Relaxed structures from a DFT study of gaseous GeO2; name: germanium dioxide

They can include metastable forms and fragments. An ion may have rearranged or come apart. Learned potentials proposed many of the starting structures.

The neutral form of GeO2 (1 Ge and 2 O atoms, singlet), relaxed in ωB97X-D3(BJ):
3
pbc="F F F"
Ge 0.001 0 0.001
O -1.325 0.428 0.809
O 1.325 -0.428 -0.81

The cation of GeO2 (1 Ge and 2 O atoms, charge +1, doublet), relaxed in ωB97X-D3(BJ):
3
pbc="F F F"
Ge 0.036 -0.011 -0.022
O -1.38 0.424 0.855
O 1.344 -0.412 -0.832

The anion of GeO2 (1 Ge and 2 O atoms, charge -1, doublet), relaxed in ωB97X-D3(BJ):
3
pbc="F F F"
Ge -0.031 0.383 -0.242
O -1.251 0.203 0.907
O 1.282 -0.586 -0.665
